Zn4SeSPo2 (I-4)

This crystal was built from Cd2SPo (I-42d; itself a constructed crystal) by replacing 50% of the S by Se in an ordered pattern, then replacing Cd by Zn.

Structure relaxed by r2SCAN in our DFT code. Relaxed separately: the hybrid HSE06 (our DFT code) and PBEsol (our DFT code).

Computing times, on virtual CPUs of a shared AMD EPYC server
Method | k-points | One run
r2SCAN (our DFT code) | 5×5×5 | 76 s on 1 CPU
PBEsol (our DFT code) | 5×5×5 | 63 s on 1 CPU
sX-LDA (VASP) | 3×3×3 | not given
HSE06 (our DFT code) | 3×3×3 | 66 s on 2 CPUs
One run is the wall time to compute the 8-atom cell from scratch, at fixed geometry with those k-points, plus any analysis of its bands, orbitals and charges, which differs between methods. Semilocal runs correct the energies, forces and stresses of HSE06 (our DFT code) for a coarse k-mesh, and a single run's time leaves them out.

The formation energy's elemental references include the S8 molecule. Spin-orbit coupling splits the 6p bands of Po by 2 eV or more, so the gaps, masses and densities of states of a method without it are rough. The HSE06 k-mesh is coarse, which can put its gap about 0.1 eV off.

{"space_group": "I-4 (No. 82)", "abc_angstrom": [5.928, 5.928, 11.776], "angles": [90, 90, 90], "sites": [["Se", "2d", 0.5, 0, 0.25], ["S", "2b", 0, 0, 0.5], ["Zn", "8g", 0.2413, 0.2065, 0.3783], ["Po", "2c", 0, 0.5, 0.25], ["Po", "2a", 0, 0, 0]]}

Zn has 2 Po at 2.71 to 2.73, 1 S at 2.37 and 1 Se at 2.48 Å.

Band gap (eV): r2SCAN gives 0.90, HSE06 gives 1.24, PBEsol gives 0.39
Formation energy (eV/atom): r2SCAN gives −0.574, HSE06 gives −0.615, PBEsol gives −0.414
Volume per atom (Å³): r2SCAN gives 25.86, HSE06 gives 26.27, PBEsol gives 25.33
Bulk modulus (GPa): PBEsol gives 55
Harmonic-mean electron mass (m_e): r2SCAN gives 0.072, HSE06 gives 0.082, PBEsol gives 0.039
Harmonic-mean hole mass (m_e): r2SCAN gives 0.18, HSE06 gives 0.21, PBEsol gives 0.09

In r2SCAN the gap is direct; the valence edge is mainly Po p; the conduction edge is mainly Zn s.

At 0 K, r2SCAN finds no imaginary vibration at the zone centre.